Relaxed point defects in TbCuW2O8 (P-1)

Each is one defect in a periodic cell, named by the atoms that it adds and removes. Nearby atoms may have rearranged, and its site needn't be the most stable one. Unless it was free, the lattice is the bulk crystal's, which may come from another functional.

One O vacancy (Cu8O63Tb8W16, charge +2), loosely relaxed in r2SCAN:
95
Lattice="7.0945 -7.2313 -0.0018 -0.5415 -1.0973 -11.703 10.1492 3.1111 -5.8593" pbc="T T T"
Cu 11.379 -0.462 -17.206
O 8.051 1.502 -16.408
O 12.076 -2.026 -16.128
W 13.303 -5.37 -15.831
O 14.093 -4.023 -14.868
O 10.089 0.404 -14.653
O 5.989 0.567 -14.668
Tb 13.71 -1.753 -14.386
Tb 6.661 -1.739 -14.389
O 9.117 -2.282 -14.252
W 9.924 -0.875 -13.469
O 4.632 -1.567 -13.256
O 11.637 -1.554 -13.261
O 11.073 -4.269 -13.156
O 8.427 -5.176 -13.049
O 8.012 -0.239 -13.041
O 13.49 -3.085 -12.259
O 6.583 -2.938 -12.224
Cu 11.768 -5.852 -12.111
W 11.725 -3.164 -11.858
O 10.183 -7.005 -11.815
W 4.823 -3.128 -11.816
O 10.078 0.215 -11.792
W 8.256 -6.205 -11.608
O 2.836 -2.377 -11.612
O 9.772 -2.309 -11.611
Cu 15.124 -3.561 -11.485
W 8.061 0.702 -11.374
Cu 8.17 -3.54 -11.296
O 6.302 0.927 -11.29
O 6.486 -6.367 -11.191
O 8.733 2.179 -10.56
O 11.901 -1.561 -10.495
O 4.893 -1.544 -10.54
O 4.626 -4.193 -10.395
O 11.525 -4.165 -10.406
O 8.898 -5.095 -10.285
O 1.299 -0.55 -10.16
O 8.19 -0.612 -10.089
W 3.04 -1.22 -9.979
W 10.147 -1.224 -9.949
Tb 6.358 -7.593 -9.206
O 3.75 0.206 -9.098
O 10.609 0.277 -9.099
Tb 6.106 -0.438 -8.92
O 13.844 -2.729 -8.766
O 2.894 -2.507 -8.797
O 9.896 -2.473 -8.753
O 6.824 -2.749 -8.747
O 12.95 -5.431 -8.465
Tb 10.496 -4.842 -8.462
O 5.953 -5.472 -8.437
W 6.673 -4.04 -7.563
W 13.668 -4.012 -7.58
O 8.422 -4.707 -7.419
O 15.425 -4.674 -7.442
O 7.81 -0.119 -7.285
O 7.786 -7.411 -7.247
O 12.142 -1.009 -7.185
O 5.08 -1.051 -7.113
O 4.827 -3.692 -6.993
O 11.837 -3.651 -7
O 10.305 -6.168 -6.385
O 10.254 1.136 -6.366
Cu 1.554 -1.676 -6.198
Cu 8.528 -1.684 -6.227
W 8.542 -6.274 -5.98
W 8.49 1.005 -5.987
O 6.91 -2.865 -5.943
O 13.921 -2.838 -5.942
O 6.612 -5.45 -5.752
O 6.515 1.796 -5.76
W 4.919 -2.118 -5.689
W 11.947 -2.043 -5.736
Cu 4.886 0.622 -5.479
O 3.16 -2.243 -5.281
O 10.186 -2.162 -5.334
O 8.698 -4.661 -4.706
O 1.262 -0.05 -4.518
O 8.285 -0.029 -4.547
O 5.575 -0.981 -4.397
O 5.111 -3.67 -4.288
O 12.107 -3.589 -4.283
W 6.885 -4.284 -4.117
Tb 10.014 -3.444 -3.251
O 7.589 -2.84 -3.273
Tb 3.14 -3.477 -3.143
O 10.657 -5.805 -2.936
O 6.703 -5.56 -2.922
O 2.686 -1.293 -2.591
Tb 0.262 -0.618 -2.58
W 3.414 0.139 -1.748
O 4.723 -3.156 -1.432
O 8.676 -6.723 -1.157
Cu 5.371 -4.747 -0.373

One O vacancy (Cu8O63Tb8W16, charge +1, atomic moments summing to 0.8 μB), loosely relaxed in r2SCAN:
95
Lattice="7.0945 -7.2313 -0.0018 -0.5415 -1.0973 -11.703 10.1492 3.1111 -5.8593" pbc="T T T"
Cu 11.37 -0.468 -17.188
O 8.052 1.503 -16.404
O 12.068 -2.035 -16.125
W 13.309 -5.37 -15.827
O 14.082 -4.011 -14.875
O 6.022 0.567 -14.656
O 10.003 0.43 -14.584
Tb 13.673 -1.743 -14.358
O 9.133 -2.313 -14.283
Tb 6.688 -1.744 -14.348
W 9.85 -0.885 -13.421
O 4.632 -1.588 -13.251
O 11.609 -1.547 -13.255
O 11.081 -4.245 -13.172
O 8.427 -5.194 -13.051
O 7.993 -0.454 -12.914
O 13.516 -3.049 -12.26
Cu 11.75 -5.819 -12.159
O 6.558 -3.015 -12.212
W 11.737 -3.144 -11.856
O 10.185 -7.014 -11.811
W 4.797 -3.158 -11.819
O 10.079 0.231 -11.77
W 8.249 -6.221 -11.607
O 2.821 -2.381 -11.609
O 9.799 -2.348 -11.619
Cu 15.122 -3.611 -11.436
W 8.052 0.884 -11.382
Cu 8.181 -3.537 -11.304
O 6.276 0.957 -11.305
O 6.482 -6.376 -11.184
O 4.889 -1.563 -10.542
O 11.885 -1.551 -10.524
O 4.591 -4.207 -10.386
O 11.543 -4.161 -10.409
O 8.764 2.231 -10.36
O 8.899 -5.107 -10.291
O 1.295 -0.561 -10.156
O 8.24 -0.635 -10.171
W 3.047 -1.214 -9.978
W 10.096 -1.197 -9.964
Tb 6.356 -7.617 -9.165
O 3.758 0.215 -9.109
O 10.677 0.266 -9.091
Tb 6.161 -0.431 -8.993
O 6.835 -2.754 -8.764
O 13.842 -2.728 -8.767
O 2.886 -2.497 -8.791
O 9.889 -2.472 -8.776
O 12.967 -5.435 -8.468
Tb 10.498 -4.827 -8.484
Tb 10.403 2.472 -8.469
O 5.959 -5.477 -8.437
W 6.67 -4.04 -7.575
W 13.673 -4.015 -7.583
O 8.426 -4.691 -7.42
O 15.433 -4.66 -7.42
O 7.813 -7.386 -7.256
O 7.834 -0.11 -7.304
O 12.151 -1.017 -7.182
O 5.129 -1.04 -7.149
O 4.833 -3.676 -7.01
O 11.84 -3.656 -7.007
O 10.318 -6.149 -6.392
O 10.255 1.134 -6.353
Cu 1.53 -1.681 -6.21
Cu 8.53 -1.68 -6.236
W 8.557 -6.257 -5.981
O 6.913 -2.863 -5.951
W 8.49 1.004 -5.984
O 13.92 -2.841 -5.94
O 6.606 -5.45 -5.754
O 6.517 1.793 -5.76
W 4.932 -2.089 -5.71
W 11.95 -2.051 -5.738
Cu 4.891 0.617 -5.493
O 3.171 -2.208 -5.321
O 10.186 -2.171 -5.347
O 8.693 -4.65 -4.706
O 1.285 -0.039 -4.521
O 8.276 -0.033 -4.548
O 5.585 -0.965 -4.409
O 5.102 -3.652 -4.301
O 12.107 -3.604 -4.287
W 6.872 -4.276 -4.123
O 7.579 -2.841 -3.271
Tb 3.091 -3.479 -3.184
Tb 10.018 -3.437 -3.242
O 10.667 -5.808 -2.928
O 6.697 -5.552 -2.928
O 2.701 -1.294 -2.6
W 3.416 0.132 -1.744
O 4.691 -3.177 -1.436
O 8.674 -6.733 -1.164
Cu 5.37 -4.751 -0.37

One Tb vacancy (Cu8O64Tb7W16, charge -3), loosely relaxed in r2SCAN:
95
Lattice="7.0945 -7.2313 -0.0018 -0.5415 -1.0973 -11.703 10.1492 3.1111 -5.8593" pbc="T T T"
Cu 11.188 -0.353 -16.921
O 15.08 -5.695 -16.435
O 12.014 -2.012 -16.122
W 13.372 -5.299 -15.804
O 13.747 -3.851 -14.874
O 10.17 0.008 -14.878
O 6.03 0.612 -14.643
O 9.119 -2.479 -14.255
Tb 6.66 -1.719 -14.338
W 9.875 -1.003 -13.515
O 4.62 -1.612 -13.265
O 11.631 -1.635 -13.242
O 11.174 -4.305 -13.139
O 8.557 -5.211 -13
O 15.363 -5.096 -13
O 8.043 -0.546 -12.973
Cu 11.874 -5.877 -12.151
O 6.522 -3.036 -12.202
O 13.539 -3.013 -12.144
O 10.091 0.206 -11.89
W 4.751 -3.16 -11.831
W 11.783 -3.18 -11.808
O 3.152 0.187 -11.839
W 8.164 1.027 -11.656
Cu 15.301 -3.563 -11.574
O 2.786 -2.398 -11.602
O 9.812 -2.404 -11.6
O 6.453 -6.194 -11.454
W 8.196 -6.247 -11.548
Cu 8.213 -3.585 -11.442
O 6.397 0.852 -11.219
O 4.876 -1.579 -10.553
O 11.864 -1.563 -10.542
O 4.518 -4.207 -10.407
O 11.542 -4.197 -10.355
O 8.811 2.057 -10.261
O 8.833 -5.115 -10.231
O 1.322 -0.559 -10.228
O 8.269 -0.626 -10.188
W 3.015 -1.197 -9.986
W 10.014 -1.224 -9.982
Tb 6.217 -0.409 -9.093
O 3.762 0.225 -9.122
O 10.721 0.224 -9.135
O 2.865 -2.478 -8.773
O 9.855 -2.48 -8.766
O 6.849 -2.702 -8.725
O 13.818 -2.716 -8.745
O 12.97 -5.449 -8.487
O 5.89 -5.337 -8.48
Tb 3.543 -4.8 -8.474
Tb 10.459 -4.844 -8.484
Tb 10.363 2.418 -8.502
W 6.669 -4.044 -7.586
W 13.63 -4.029 -7.582
O 8.448 -4.661 -7.389
O 15.412 -4.621 -7.427
O 7.815 -0.071 -7.297
O 8.106 -7.414 -7.173
O 5.156 -1.02 -7.171
O 12.136 -1.018 -7.156
O 11.804 -3.633 -7.061
O 4.838 -3.634 -6.97
O 10.213 1.176 -6.376
O 10.385 -6.028 -6.327
Cu 1.606 -1.827 -6.284
Cu 8.491 -1.632 -6.212
W 8.607 -6.222 -5.956
W 8.446 1.061 -5.961
O 6.899 -2.83 -5.899
O 13.876 -2.834 -5.942
O 6.663 -5.425 -5.774
O 6.477 1.815 -5.807
W 11.921 -2.051 -5.71
W 4.962 -2.046 -5.719
Cu 4.88 0.636 -5.396
O 3.197 -2.192 -5.312
O 10.148 -2.151 -5.345
O 8.682 -4.562 -4.631
O 1.318 0.037 -4.458
O 8.263 -0.014 -4.532
O 12.057 -3.658 -4.38
O 5.606 -0.921 -4.396
O 5.079 -3.639 -4.299
W 6.856 -4.242 -4.094
Tb 3.035 -3.503 -3.203
Tb 10.097 -3.516 -3.206
O 7.462 -2.827 -3.16
O 10.689 -5.855 -2.962
O 6.661 -5.563 -2.947
O 2.701 -1.324 -2.583
W 3.389 0.129 -1.731
O 4.642 -3.171 -1.457
O 8.665 -6.731 -1.194
Cu 5.285 -4.769 -0.403

One Cu vacancy (Cu7O64Tb8W16, charge -1), loosely relaxed in r2SCAN:
95
Lattice="7.0945 -7.2313 -0.0018 -0.5415 -1.0973 -11.703 10.1492 3.1111 -5.8593" pbc="T T T"
Cu 11.35 -0.467 -17.185
O 8.036 1.514 -16.393
O 12.046 -2.037 -16.142
W 13.294 -5.348 -15.829
O 13.999 -3.921 -14.967
O 10.02 0.354 -14.614
O 6.032 0.601 -14.636
Tb 13.681 -1.721 -14.369
O 9.157 -2.358 -14.329
Tb 6.669 -1.761 -14.298
W 9.864 -0.95 -13.438
O 4.584 -1.589 -13.276
O 11.639 -1.556 -13.296
O 11.124 -4.256 -13.164
O 15.419 -5.165 -13.042
O 8.441 -5.133 -12.946
O 8.021 -0.569 -12.88
O 6.474 -3.05 -12.32
O 13.52 -3.001 -12.229
Cu 11.793 -5.828 -12.093
W 4.776 -3.179 -11.858
O 10.188 -7.022 -11.805
W 11.752 -3.131 -11.837
O 10.083 0.26 -11.817
O 9.865 -2.306 -11.662
O 2.795 -2.383 -11.624
W 8.121 1.022 -11.603
W 8.255 -6.196 -11.545
Cu 15.153 -3.525 -11.33
O 6.479 -6.343 -11.174
O 6.355 0.891 -11.217
O 4.875 -1.578 -10.564
O 11.891 -1.55 -10.534
O 4.601 -4.205 -10.391
O 11.555 -4.185 -10.404
O 8.76 2.14 -10.277
O 8.883 -5.222 -10.19
O 1.279 -0.633 -10.164
O 8.267 -0.547 -10.172
W 3.043 -1.225 -9.983
W 10.016 -1.214 -10.02
Tb 6.337 -7.649 -9.088
Tb 6.212 -0.418 -9.098
O 3.748 0.204 -9.112
O 10.719 0.227 -9.139
O 13.833 -2.739 -8.779
O 2.89 -2.506 -8.787
O 9.854 -2.487 -8.822
O 6.84 -2.728 -8.739
O 12.966 -5.452 -8.463
Tb 10.479 -4.828 -8.522
Tb 10.38 2.413 -8.498
O 5.989 -5.463 -8.442
W 6.686 -4.031 -7.581
W 13.66 -4.021 -7.591
O 15.424 -4.651 -7.404
O 8.452 -4.65 -7.381
O 7.948 -7.34 -7.292
O 7.824 -0.102 -7.289
O 5.165 -1.033 -7.178
O 12.113 -1.03 -7.191
O 4.851 -3.667 -7.012
O 11.826 -3.659 -7.026
O 10.358 -6.112 -6.355
O 10.239 1.132 -6.357
Cu 1.541 -1.683 -6.238
Cu 8.522 -1.666 -6.236
W 8.594 -6.229 -5.969
O 13.895 -2.842 -5.956
W 8.474 1.009 -5.968
O 6.918 -2.856 -5.938
O 6.623 -5.448 -5.754
O 6.509 1.799 -5.758
W 4.952 -2.067 -5.736
W 11.923 -2.06 -5.745
Cu 4.904 0.612 -5.465
O 3.187 -2.184 -5.356
O 10.162 -2.181 -5.35
O 8.693 -4.639 -4.678
O 1.281 -0.037 -4.529
O 8.263 -0.022 -4.526
O 5.6 -0.955 -4.416
O 5.094 -3.638 -4.303
O 12.071 -3.626 -4.309
W 6.854 -4.273 -4.121
O 7.571 -2.852 -3.255
Tb 3.03 -3.486 -3.212
Tb 10.013 -3.46 -3.18
O 10.64 -5.795 -2.923
O 6.686 -5.562 -2.936
O 2.672 -1.294 -2.611
W 3.367 0.141 -1.739
O 4.62 -3.215 -1.444
O 8.649 -6.722 -1.171
Cu 5.371 -4.757 -0.372

One W vacancy (Cu8O64Tb8W15, charge -6), loosely relaxed in r2SCAN:
95
Lattice="7.0945 -7.2313 -0.0018 -0.5415 -1.0973 -11.703 10.1492 3.1111 -5.8593" pbc="T T T"
Cu 11.322 -0.449 -17.194
O 15.084 -5.601 -16.332
O 11.924 -2.03 -16.173
W 13.215 -5.329 -15.849
O 13.67 -3.921 -14.871
O 10.077 0.351 -14.66
O 5.961 0.576 -14.698
Tb 6.657 -1.821 -14.484
O 9.206 -2.346 -14.4
W 9.871 -0.935 -13.474
O 4.615 -1.55 -13.274
O 11.64 -1.582 -13.304
O 11.104 -4.299 -13.206
O 15.463 -5.1 -12.982
O 8.043 -0.545 -12.961
O 8.487 -5.093 -12.925
O 6.496 -3.051 -12.368
O 13.464 -3.127 -12.171
Cu 11.825 -5.836 -12.114
W 11.707 -3.158 -11.872
W 4.792 -3.142 -11.918
O 10.132 0.26 -11.852
O 10.216 -7.009 -11.792
O 2.803 -2.358 -11.657
O 9.843 -2.303 -11.685
W 8.274 -6.176 -11.551
W 8.165 1.031 -11.583
O 6.39 0.919 -11.281
O 6.494 -6.299 -11.206
O 4.899 -1.583 -10.578
O 11.912 -1.579 -10.56
O 4.584 -4.212 -10.48
O 11.471 -4.214 -10.436
O 8.309 -0.563 -10.257
O 8.877 -5.219 -10.176
O 1.298 -0.614 -10.201
O 8.763 2.056 -10.232
W 3.076 -1.197 -10.008
W 10.06 -1.198 -10.041
O 10.728 0.262 -9.187
O 3.752 0.201 -9.099
Tb 6.406 -7.595 -9.028
Tb 6.335 -0.559 -9.002
O 2.889 -2.503 -8.85
O 13.82 -2.688 -8.783
O 9.919 -2.441 -8.78
O 7.18 -2.373 -8.576
O 13.039 -5.411 -8.5
Tb 10.514 -4.854 -8.483
Tb 3.603 -4.785 -8.549
Cu 6.575 -4.082 -8.481
O 5.688 -5.695 -8.422
W 13.689 -3.99 -7.616
O 8.632 -4.714 -7.353
O 15.484 -4.48 -7.39
O 8.059 -7.392 -7.326
O 7.956 0.093 -7.348
O 12.112 -0.994 -7.24
O 11.834 -3.632 -7.086
Cu 8.499 -2.584 -7.083
O 5.196 -1.026 -7.127
O 4.548 -3.656 -6.889
Cu 5.151 -6.017 -6.428
O 10.274 1.287 -6.371
O 10.507 -6.136 -6.349
W 8.695 -6.144 -6.086
Cu 1.66 -1.649 -6.094
O 13.855 -2.802 -5.95
W 8.497 1.115 -5.996
O 6.848 -2.885 -5.751
W 5.059 -2.251 -5.815
W 11.832 -2.042 -5.816
O 6.537 1.84 -5.822
O 6.766 -5.554 -5.631
O 10.054 -2.166 -5.615
Cu 4.924 0.486 -5.363
O 3.266 -2.166 -5.149
O 8.803 -4.632 -4.679
O 1.362 -0.008 -4.584
O 8.336 0.026 -4.608
O 11.96 -3.644 -4.425
O 5.616 -0.988 -4.335
W 6.889 -4.297 -4.192
O 5.111 -3.726 -4.173
Tb 3.076 -3.448 -3.286
Tb 9.97 -3.453 -3.212
O 7.671 -2.888 -3.243
O 10.655 -5.772 -2.897
O 6.766 -5.551 -2.916
Tb 0.259 -0.593 -2.762
O 2.659 -1.272 -2.579
W 3.376 0.151 -1.735
O 4.628 -3.177 -1.482
O 8.671 -6.675 -1.175
Cu 5.335 -4.769 -0.353

One W vacancy (Cu8O64Tb8W15, charge -5, atomic moments summing to 1 μB), loosely relaxed in r2SCAN:
95
Lattice="7.0945 -7.2313 -0.0018 -0.5415 -1.0973 -11.703 10.1492 3.1111 -5.8593" pbc="T T T"
Cu 11.322 -0.433 -17.184
O 15.078 -5.62 -16.348
O 11.929 -2.029 -16.187
W 13.208 -5.333 -15.859
O 13.715 -3.924 -14.898
O 10.068 0.348 -14.661
O 5.956 0.579 -14.701
Tb 6.648 -1.813 -14.479
O 9.21 -2.353 -14.406
W 9.867 -0.941 -13.479
O 4.617 -1.557 -13.267
O 11.637 -1.581 -13.303
O 11.101 -4.31 -13.201
O 15.45 -5.101 -12.972
O 8.043 -0.55 -12.96
O 8.474 -5.11 -12.935
O 6.505 -3.04 -12.354
O 13.452 -3.104 -12.185
Cu 11.824 -5.84 -12.091
W 11.696 -3.164 -11.875
W 4.808 -3.144 -11.895
O 10.212 -7.013 -11.795
O 10.131 0.255 -11.848
O 9.842 -2.307 -11.682
W 8.266 -6.187 -11.555
O 2.813 -2.365 -11.65
W 8.166 1.018 -11.581
O 6.391 0.904 -11.257
O 6.488 -6.313 -11.201
O 4.904 -1.577 -10.566
O 11.9 -1.571 -10.553
O 4.623 -4.193 -10.434
O 11.479 -4.203 -10.425
O 8.306 -0.589 -10.251
O 8.874 -5.215 -10.191
O 1.293 -0.616 -10.195
O 8.768 2.037 -10.229
W 3.071 -1.198 -10.006
W 10.061 -1.2 -10.034
O 10.715 0.26 -9.18
O 3.751 0.206 -9.104
Tb 6.381 -7.609 -9.046
Tb 6.325 -0.525 -9.009
O 13.829 -2.692 -8.793
O 2.886 -2.502 -8.847
O 9.895 -2.435 -8.766
O 13.047 -5.425 -8.509
Tb 10.483 -4.85 -8.489
Tb 3.6 -4.792 -8.535
O 7.178 -2.376 -8.51
O 5.727 -5.688 -8.397
Cu 6.733 -4.127 -8.261
W 13.685 -3.995 -7.63
O 8.546 -4.709 -7.403
O 15.477 -4.492 -7.392
O 8.04 -7.394 -7.33
O 12.133 -0.999 -7.253
O 7.953 0.078 -7.35
O 11.834 -3.635 -7.1
Cu 8.487 -2.451 -7.054
O 5.203 -0.974 -7.127
O 4.639 -3.616 -6.975
Cu 5.147 -6.094 -6.438
O 10.459 -6.097 -6.38
O 10.27 1.27 -6.371
W 8.654 -6.157 -6.083
Cu 1.649 -1.669 -6.091
O 13.85 -2.808 -5.96
W 8.495 1.106 -5.994
O 6.872 -2.862 -5.755
W 5.075 -2.218 -5.835
W 11.842 -2.037 -5.83
O 6.526 1.834 -5.825
O 6.745 -5.55 -5.636
O 10.058 -2.155 -5.648
Cu 4.907 0.522 -5.408
O 3.285 -2.19 -5.197
O 8.792 -4.622 -4.697
O 1.354 -0.018 -4.6
O 8.329 0.014 -4.61
O 11.96 -3.633 -4.423
O 5.604 -0.972 -4.359
W 6.892 -4.292 -4.183
O 5.12 -3.718 -4.205
Tb 3.092 -3.452 -3.295
Tb 9.968 -3.464 -3.209
O 7.66 -2.886 -3.234
O 10.652 -5.783 -2.903
O 6.777 -5.554 -2.922
Tb 0.251 -0.603 -2.747
O 2.668 -1.278 -2.593
W 3.38 0.142 -1.736
O 4.642 -3.179 -1.46
O 8.673 -6.692 -1.174
Cu 5.322 -4.755 -0.322

One interstitial O atom (Cu8O65Tb8W16, charge -2), loosely relaxed in r2SCAN:
97
Lattice="7.0945 -7.2313 -0.0018 -0.5415 -1.0973 -11.703 10.1492 3.1111 -5.8593" pbc="T T T"
Cu 11.31 -0.267 -16.728
O 8.07 1.513 -16.431
O 11.955 -2.242 -16.152
W 13.311 -5.386 -15.894
O 13.99 -3.944 -15.029
O 9.991 0.39 -14.693
O 6.081 0.577 -14.695
Tb 13.65 -1.756 -14.452
O 9.204 -2.326 -14.359
Tb 6.67 -1.708 -14.316
W 9.857 -0.892 -13.483
O 11.104 -4.105 -13.268
O 11.638 -1.484 -13.255
O 4.661 -1.447 -13.295
O 15.406 -5.153 -13.076
O 8.367 -5.101 -13.078
O 8.056 -0.541 -12.894
O 13.52 -3.012 -12.271
O 6.453 -2.863 -12.179
O 10.116 -6.839 -11.943
W 11.741 -3.099 -11.924
W 4.653 -3.078 -11.824
O 2.883 -2.221 -11.76
O 10.127 0.296 -11.825
W 8.235 -6.16 -11.642
O 9.799 -2.298 -11.645
W 8.193 1.075 -11.601
Cu 11.715 -6.053 -11.28
Cu 15.138 -3.496 -11.335
Cu 8.078 -3.437 -11.309
O 6.471 -6.362 -11.223
O 6.452 0.87 -11.205
O 4.55 -4.343 -10.557
O 11.893 -1.526 -10.556
O 11.533 -4.187 -10.502
O 8.841 -4.998 -10.323
O 4.775 -1.724 -10.264
O 8.807 2.214 -10.286
O 8.327 -0.521 -10.182
O 1.313 -0.439 -10.117
W 10.076 -1.161 -9.986
W 2.946 -1.259 -9.624
O 2.537 -3.067 -9.458
O 3.948 0.417 -9.362
Tb 6.309 -7.587 -9.129
Tb 6.225 -0.398 -9.094
O 10.76 0.273 -9.107
O 6.881 -2.701 -8.809
O 13.928 -2.686 -8.827
O 9.887 -2.447 -8.803
O 13.175 -5.411 -8.586
O 5.932 -5.391 -8.496
Tb 10.447 -4.822 -8.549
O 2.762 -1.237 -7.877
W 13.786 -4.001 -7.669
W 6.624 -3.965 -7.615
O 8.398 -4.563 -7.432
O 15.548 -4.632 -7.41
O 7.74 -7.162 -7.316
O 7.948 -0.085 -7.342
O 12.148 -1.02 -7.198
O 11.906 -3.714 -7.141
O 4.798 -3.539 -7.102
O 5.264 -0.879 -7.091
O 10.262 -6.07 -6.468
Cu 1.641 -1.904 -6.494
Cu 8.552 -1.667 -6.317
O 10.359 1.104 -6.249
W 8.499 -6.173 -6.025
O 13.918 -2.855 -6.008
O 6.902 -2.813 -5.959
W 8.574 1.002 -5.985
O 6.566 -5.36 -5.773
W 11.926 -2.14 -5.84
O 6.587 1.791 -5.842
W 4.99 -1.991 -5.694
Cu 4.907 0.77 -5.741
O 10.155 -2.277 -5.445
O 3.243 -2.121 -5.266
O 8.663 -4.601 -4.717
O 1.268 -0.041 -4.634
O 8.285 -0.021 -4.549
O 12.074 -3.75 -4.416
O 5.618 -0.91 -4.379
O 5.096 -3.609 -4.328
W 6.86 -4.219 -4.119
Tb 10.061 -3.452 -3.251
O 7.555 -2.783 -3.269
Tb 3.063 -3.401 -3.204
O 10.633 -5.737 -2.973
O 6.71 -5.523 -2.949
Tb 0.325 -0.639 -2.667
O 2.694 -1.205 -2.639
W 3.428 0.218 -1.745
O 4.682 -3.09 -1.514
O 8.639 -6.677 -1.19
Cu 5.349 -4.765 -0.393

One interstitial O atom (Cu8O65Tb8W16, charge -1, atomic moments summing to 1 μB), loosely relaxed in r2SCAN:
97
Lattice="7.0945 -7.2313 -0.0018 -0.5415 -1.0973 -11.703 10.1492 3.1111 -5.8593" pbc="T T T"
Cu 11.41 -0.254 -16.76
O 8.064 1.509 -16.412
O 11.938 -2.218 -16.157
W 13.303 -5.386 -15.884
O 13.965 -3.94 -15.015
O 9.963 0.377 -14.67
O 6.062 0.567 -14.696
O 9.175 -2.346 -14.354
Tb 13.62 -1.737 -14.441
Tb 6.65 -1.716 -14.322
W 9.817 -0.913 -13.475
O 11.115 -4.101 -13.267
O 11.616 -1.464 -13.25
O 4.656 -1.465 -13.226
O 15.384 -5.155 -13.07
O 8.421 -5.133 -13.047
O 8.036 -0.547 -12.873
O 13.517 -2.992 -12.274
O 6.48 -2.933 -12.187
W 11.742 -3.09 -11.924
O 10.112 -6.959 -11.79
W 4.694 -3.102 -11.829
O 10.135 0.309 -11.836
O 2.835 -2.268 -11.721
W 8.208 -6.18 -11.61
O 9.795 -2.289 -11.646
W 8.2 1.089 -11.59
Cu 8.145 -3.458 -11.354
Cu 11.719 -6.052 -11.311
Cu 15.113 -3.473 -11.309
O 6.443 -6.337 -11.227
O 6.46 0.897 -11.179
O 11.889 -1.525 -10.555
O 4.537 -4.3 -10.506
O 11.531 -4.182 -10.507
O 8.826 -5.024 -10.299
O 4.792 -1.674 -10.349
O 8.82 2.236 -10.289
O 8.33 -0.503 -10.173
O 1.265 -0.457 -10.11
W 10.076 -1.145 -9.986
W 2.98 -1.183 -9.744
O 2.477 -2.992 -9.428
O 3.975 0.452 -9.361
Tb 6.282 -7.593 -9.106
Tb 6.24 -0.392 -9.077
O 10.769 0.279 -9.104
O 6.854 -2.694 -8.809
O 13.941 -2.677 -8.828
O 9.883 -2.434 -8.805
O 13.212 -5.403 -8.581
O 5.912 -5.402 -8.491
Tb 10.423 -4.789 -8.55
O 2.88 -1.195 -7.959
W 13.813 -3.991 -7.667
W 6.606 -3.968 -7.622
O 8.372 -4.586 -7.446
O 15.571 -4.623 -7.394
O 7.757 -7.264 -7.286
O 7.966 -0.074 -7.339
O 12.15 -1.01 -7.192
O 11.92 -3.705 -7.147
O 4.79 -3.533 -7.107
O 5.3 -0.844 -7.023
Cu 1.683 -1.939 -6.699
O 10.224 -6.066 -6.501
Cu 8.542 -1.679 -6.322
O 10.373 1.086 -6.218
W 8.475 -6.19 -6.024
O 13.924 -2.851 -6
O 6.9 -2.827 -5.959
Cu 4.913 0.912 -5.996
W 8.584 1.001 -5.973
O 6.568 -5.379 -5.783
W 11.924 -2.144 -5.848
O 6.606 1.797 -5.847
W 4.991 -2.002 -5.673
O 10.157 -2.269 -5.464
O 3.222 -2.129 -5.324
O 8.664 -4.603 -4.72
O 1.302 -0.024 -4.612
O 8.271 -0.03 -4.554
O 12.068 -3.75 -4.425
O 5.089 -3.646 -4.343
O 5.588 -0.999 -4.308
W 6.864 -4.229 -4.121
Tb 10.061 -3.466 -3.249
Tb 3.061 -3.413 -3.226
O 7.545 -2.805 -3.247
O 6.718 -5.536 -2.954
O 10.651 -5.72 -2.873
Tb 0.324 -0.636 -2.677
O 2.719 -1.214 -2.638
W 3.416 0.187 -1.71
O 4.671 -3.096 -1.509
O 8.642 -6.688 -1.175
Cu 5.317 -4.716 -0.396
